Relaxed point defects in AlGaIn2P4 (P2221)

Each is one defect in a periodic cell, named by the atoms that it adds and removes. Nearby atoms may have rearranged, and its site needn't be the most stable one. Unless it was free, the lattice is the bulk crystal's, which may come from another functional.

Si in place of one P atom (Al8Ga8In16P31Si, charge +1), loosely relaxed in r2SCAN+rVV10:
64
Lattice="-11.3527 0 0 -5.6764 11.2678 0 -5.6764 0 -11.3455" pbc="T T T"
P -15.473 5.65 -11.344
P -15.818 11.254 -11.327
P -7.108 2.78 -11.214
P -12.795 2.889 -11.236
Al -11.386 1.491 -9.994
Ga -8.577 4.166 -9.987
In -17.099 7.011 -9.963
In -19.877 9.841 -9.968
Al -5.71 1.383 -9.923
Ga -14.211 4.254 -9.923
In -11.38 7.032 -9.913
In -14.426 9.856 -9.721
P -15.653 2.84 -8.688
P -9.954 2.806 -8.667
P -12.703 0.137 -8.605
P -7.282 5.526 -8.605
P -12.946 5.64 -8.478
P -12.65 11.239 -8.475
P -9.92 8.45 -8.369
Si -16.007 8.192 -7.975
Ga -8.44 7.013 -7.229
In -14.213 1.513 -7.102
In -8.445 1.504 -7.083
In -17.021 4.264 -7.104
In -11.319 4.266 -7.096
Al -11.361 9.821 -7.086
Al -17.002 10.33 -7.12
Ga -14.198 6.973 -6.973
P -17.923 8.315 -6.331
P -12.761 8.426 -5.788
P -4.387 0.001 -5.726
P -9.703 5.68 -5.704
P -9.985 0.132 -5.601
P -15.409 5.521 -5.596
P -12.727 2.828 -5.519
P -7.038 2.859 -5.496
Al -5.654 1.403 -4.251
Ga -8.489 4.261 -4.255
In -16.947 7.029 -4.284
In -11.323 7.007 -4.259
Al -11.312 1.481 -4.222
Ga -14.151 4.153 -4.19
In -14.187 9.831 -4.223
In -8.547 9.966 -4.198
P -4.238 2.768 -2.953
P -9.907 2.879 -2.967
P -7.234 5.704 -2.869
P -6.936 0.007 -2.843
P -12.908 5.623 -2.829
P -18.233 11.257 -2.849
P -9.901 8.433 -2.702
P -15.646 8.457 -2.649
In -5.682 4.257 -1.473
In -2.84 1.342 -1.395
In -8.514 1.422 -1.421
In -11.359 4.232 -1.391
Ga -14.209 7.02 -1.439
Ga -8.503 7.046 -1.386
Al -11.363 9.853 -1.439
Al -5.724 9.835 -1.339
P -12.788 8.437 -0.201
P -10.099 0.013 -0.004
P -4.137 5.639 -0.018
P -7.208 8.484 -0.029

Si in place of one P atom (Al8Ga8In16P31Si, charge +3), loosely relaxed in r2SCAN+rVV10:
64
Lattice="-11.3527 0 0 -5.6764 11.2678 0 -5.6764 0 -11.3455" pbc="T T T"
P -21.335 11.227 -11.337
P -12.719 2.784 -11.197
P -18.342 2.857 -11.217
Al -16.965 1.386 -9.955
Ga -8.493 4.178 -9.979
Al -11.287 1.368 -9.93
In -11.261 6.992 -9.923
In -19.803 9.814 -9.883
In -14.125 9.926 -9.901
Ga -13.905 3.907 -9.583
In -17.099 7.202 -9.552
P -9.891 2.799 -8.684
P -15.608 2.748 -8.59
P -6.885 0.055 -8.485
P -7.267 5.56 -8.5
P -12.909 5.662 -8.508
P -18.223 11.213 -8.514
P -9.876 8.399 -8.35
P -15.493 8.533 -8.269
In -8.492 1.429 -7.059
In -11.323 4.169 -7.104
In -5.709 4.179 -7.066
Ga -8.505 6.999 -7.05
Al -11.327 9.836 -7.125
In -14.17 1.273 -7.042
Ga -14.206 6.995 -7.041
Al -16.997 9.877 -7.002
P -12.789 8.464 -5.889
P -18.415 8.397 -5.809
P -15.533 5.611 -5.703
P -9.779 5.589 -5.677
P -10.069 0.046 -5.625
P -12.778 2.775 -5.557
P -10.102 11.176 -5.612
P -7.1 2.821 -5.457
Ga -14.299 4.13 -4.383
In -11.46 6.968 -4.395
In -14.18 9.846 -4.277
Al -11.359 1.44 -4.22
Al -5.685 1.378 -4.236
Ga -8.539 4.227 -4.205
In -5.678 7.009 -4.198
In -8.426 9.83 -4.248
P -4.27 2.781 -2.994
P -13.076 5.572 -3.043
P -9.966 2.878 -2.924
P -6.979 0.005 -2.832
P -18.27 11.257 -2.803
P -7.293 5.641 -2.742
P -10.077 8.322 -2.697
P -15.584 8.445 -2.696
In -11.478 4.379 -1.535
Ga -14.226 6.939 -1.539
Al -11.326 9.926 -1.467
In -8.523 1.44 -1.419
In -2.789 1.452 -1.417
In -5.648 4.22 -1.431
Al -16.934 9.885 -1.433
Ga -8.28 7.165 -1.244
Si -10.658 6.853 -0.929
P -12.57 8.225 -0.305
P -6.935 8.556 -0.051
P -4.068 5.598 -0.028
P -10.031 11.253 -0.022

Si in place of one P atom (Al16Ga16In32P63Si, charge -1), relaxed in r2SCAN+rVV10:
128
Lattice="0 11.2678 -11.3455 0 -11.2678 -11.3455 -11.3527 11.2678 0" pbc="T T T"
In -5.676 7.035 -21.273
In -8.517 9.855 -21.274
P -4.251 2.824 -20.01
P -1.26 0 -19.865
P -7.248 5.635 -19.847
P -9.941 8.452 -19.694
Al -0.007 -1.405 -18.432
In -2.837 1.404 -18.439
In -5.675 4.217 -18.431
Ga -8.518 7.042 -18.431
Ga -2.841 7.036 -18.434
In -8.52 12.661 -18.434
P -1.412 -2.825 -17.17
P -7.091 8.451 -17.175
P -4.416 0.003 -17.011
P -9.785 5.637 -17.015
P -4.107 5.635 -17.022
P -10.099 11.268 -17.01
P -7.106 2.821 -16.862
P -1.423 2.827 -16.871
In -0.003 -4.235 -15.575
In -2.839 -1.419 -15.6
Al -5.677 1.422 -15.598
Al -0.006 1.421 -15.604
Ga -8.514 4.237 -15.586
Ga -2.84 4.233 -15.602
In -5.673 7.029 -15.603
In -2.836 9.848 -15.6
In -8.52 9.855 -15.603
P -9.937 2.811 -14.35
P -4.254 2.825 -14.331
P -9.927 14.085 -14.338
P -1.586 -5.648 -14.182
P -6.94 0.006 -14.186
P -1.262 0.003 -14.19
P -1.569 5.634 -14.178
P -7.238 5.653 -14.187
P -6.933 11.269 -14.191
P -4.266 -2.82 -14.024
P -9.929 8.469 -14.036
P -4.261 8.452 -14.026
Ga -2.83 -4.225 -12.765
Al -5.677 -1.403 -12.767
Al -0.006 -1.414 -12.765
In -8.517 1.425 -12.761
In -2.843 1.399 -12.765
In -5.697 4.222 -12.759
In 0 4.217 -12.764
Ga -8.521 7.047 -12.752
Ga -2.841 7.04 -12.763
Al -5.665 9.874 -12.759
In -8.518 12.662 -12.763
In -5.675 15.489 -12.763
In -11.333 4.244 -12.749
P -7.092 -2.817 -11.503
P -1.423 -2.813 -11.496
P -7.071 8.467 -11.517
P -1.415 8.452 -11.504
Si -9.762 5.628 -11.354
P -4.106 -5.633 -11.35
P -10.094 0.007 -11.337
P -4.411 -0.009 -11.337
P -4.111 5.635 -11.349
P -10.094 11.262 -11.337
P -4.412 11.277 -11.337
P -9.784 16.903 -11.349
P -1.435 -8.456 -11.203
P -7.084 2.8 -11.174
P -1.427 2.817 -11.191
P -7.104 14.086 -11.192
Al -0.003 -9.835 -9.927
Ga -2.825 -7.032 -9.927
In -2.834 -1.425 -9.93
Al -5.665 1.408 -9.931
Ga -8.515 4.235 -9.935
Ga -2.84 4.236 -9.929
In -11.328 7.009 -9.95
In -5.696 7.035 -9.929
In -0.002 7.04 -9.927
In -8.516 9.826 -9.928
In -2.841 9.853 -9.927
Al -11.351 12.683 -9.927
Al -5.676 12.688 -9.923
Ga -8.515 15.502 -9.926
P -9.912 2.803 -8.653
P -4.246 2.815 -8.663
P -9.928 14.087 -8.66
P -1.581 -5.615 -8.502
P -6.932 -0.004 -8.516
P -1.258 -0.003 -8.515
P -7.231 5.62 -8.485
P -1.569 5.635 -8.505
P -6.939 11.265 -8.52
P -4.265 8.447 -8.356
P -4.264 -2.82 -8.349
P -9.948 8.455 -8.34
In -0.001 -7.043 -7.118
Al -5.678 -1.409 -7.091
In -2.836 1.398 -7.092
In -5.67 4.219 -7.085
In 0.001 4.222 -7.084
Ga -8.512 7.042 -7.102
Ga -2.839 7.044 -7.091
Al -11.345 9.862 -7.089
Al -5.675 9.864 -7.092
In -8.512 12.666 -7.089
P -1.415 -2.818 -5.832
P -7.092 8.453 -5.831
P -4.418 0 -5.664
P -9.784 5.633 -5.684
P -4.107 5.636 -5.68
P -10.094 11.268 -5.665
P -7.103 2.815 -5.518
P -1.43 2.818 -5.518
Al -5.678 1.421 -4.252
Ga -8.517 4.235 -4.26
Ga -2.844 4.24 -4.259
In -11.352 7.034 -4.262
In -5.677 7.04 -4.26
In -8.512 9.855 -4.255
Al -11.347 12.687 -4.258
P -4.251 2.82 -2.993
P -1.259 0 -2.849
P -7.247 5.635 -2.835
P -9.94 8.45 -2.681
In -2.835 1.404 -1.418
Ga -8.515 7.042 -1.42
Al -11.351 9.868 -1.418

Si in place of one P atom (Al16Ga16In32P63Si, atomic moments summing to 0.5 μB), relaxed in r2SCAN+rVV10:
128
Lattice="0 11.2678 -11.3455 0 -11.2678 -11.3455 -11.3527 11.2678 0" pbc="T T T"
Al 0.001 1.406 -21.259
Ga -2.845 4.242 -21.259
In -5.677 7.038 -21.269
In -8.512 9.849 -21.269
P -4.258 2.822 -20.003
P -1.269 -0.009 -19.856
P -7.246 5.633 -19.848
P -9.938 8.45 -19.693
Al -0.002 -1.407 -18.433
In -2.843 1.402 -18.435
In -5.68 4.22 -18.426
Ga -8.511 7.042 -18.435
Ga -2.843 7.039 -18.428
In -8.507 12.649 -18.422
P -1.416 -2.821 -17.172
P -7.085 8.451 -17.176
P -4.423 -0.002 -17.012
P -9.781 5.639 -17.019
P -4.103 5.633 -17.022
P -10.097 11.266 -17.008
P -7.109 2.818 -16.86
P -1.425 2.822 -16.87
In -2.842 -1.417 -15.6
Al -5.678 1.421 -15.598
Al -0.004 1.421 -15.604
Ga -8.505 4.247 -15.592
Ga -2.836 4.231 -15.602
In -11.34 7.047 -15.594
In -5.661 7.037 -15.608
In -8.505 9.863 -15.608
P -9.918 2.831 -14.325
P -4.248 2.819 -14.337
P -9.925 14.084 -14.34
P -1.569 -5.616 -14.171
P -6.938 -0.005 -14.194
P -1.262 0 -14.194
P -1.565 5.632 -14.18
P -7.222 5.653 -14.193
P -6.924 11.279 -14.194
P -4.273 -2.818 -14.03
P -9.923 8.477 -14.043
P -4.25 8.452 -14.024
Ga -2.848 -4.214 -12.758
Al -5.679 -1.404 -12.762
Al -0.004 -1.41 -12.768
In -8.506 1.401 -12.76
In -2.838 1.4 -12.766
In -5.678 4.225 -12.766
Ga -2.831 7.038 -12.763
Ga -8.51 7.052 -12.781
Al -5.659 9.876 -12.771
In -8.515 12.664 -12.767
In -2.835 12.663 -12.768
In -11.348 15.485 -12.764
In -5.68 15.489 -12.759
In -0.023 -7.07 -12.75
P -7.091 -2.819 -11.501
P -1.433 -2.803 -11.499
P -1.411 8.449 -11.502
P -7.072 8.469 -11.52
P -4.111 -5.632 -11.348
P -10.089 0.002 -11.335
P -4.405 -0.01 -11.34
P -4.102 5.635 -11.349
Si -9.733 5.664 -11.318
P -10.093 11.263 -11.341
P -4.409 11.276 -11.332
P -9.781 16.901 -11.349
P -1.437 -8.457 -11.169
P -7.06 2.783 -11.19
P -1.422 2.816 -11.193
P -7.105 14.084 -11.193
In -0.015 -4.253 -9.951
In -2.837 -1.418 -9.921
Al -5.651 1.397 -9.925
Ga -8.512 4.153 -9.944
Ga -2.83 4.235 -9.931
In -5.683 7.037 -9.942
In -8.519 9.832 -9.933
In -2.839 9.843 -9.926
Al -11.347 12.685 -9.929
Al -5.68 12.688 -9.924
Ga -8.513 15.501 -9.927
In -11.348 18.305 -9.928
P -4.237 2.818 -8.664
P -9.924 14.086 -8.663
P -9.921 2.786 -8.638
P -1.585 -5.62 -8.493
P -6.927 -0.005 -8.513
P -1.254 0.002 -8.514
P -7.253 5.622 -8.525
P -1.565 5.635 -8.505
P -6.942 11.262 -8.523
P -4.267 8.442 -8.353
P -4.26 -2.819 -8.347
P -9.95 8.451 -8.35
In -0.002 -7.045 -7.105
Al -5.671 -1.408 -7.088
In -2.825 1.401 -7.088
In -5.67 4.21 -7.096
Ga -8.523 7.031 -7.109
Ga -2.834 7.042 -7.094
Al -11.349 9.864 -7.088
Al -5.681 9.86 -7.096
In -8.512 12.666 -7.092
In -11.344 15.492 -7.09
P -1.411 -2.819 -5.83
P -7.099 8.442 -5.843
P -4.404 0.002 -5.665
P -9.781 5.628 -5.682
P -4.105 5.642 -5.674
P -10.091 11.274 -5.66
P -7.095 2.822 -5.518
P -1.414 2.825 -5.514
In -2.827 -1.42 -4.253
Al -5.664 1.424 -4.257
Ga -8.515 4.233 -4.256
Ga -2.832 4.231 -4.255
In -11.348 7.032 -4.26
In -5.686 7.039 -4.259
In -8.514 9.846 -4.259
Al -11.345 12.692 -4.245
P -4.242 2.828 -2.985
P -1.25 0.002 -2.84
P -7.247 5.634 -2.833
P -9.937 8.447 -2.681
Ga -8.514 7.041 -1.417
Al -11.345 9.86 -1.415
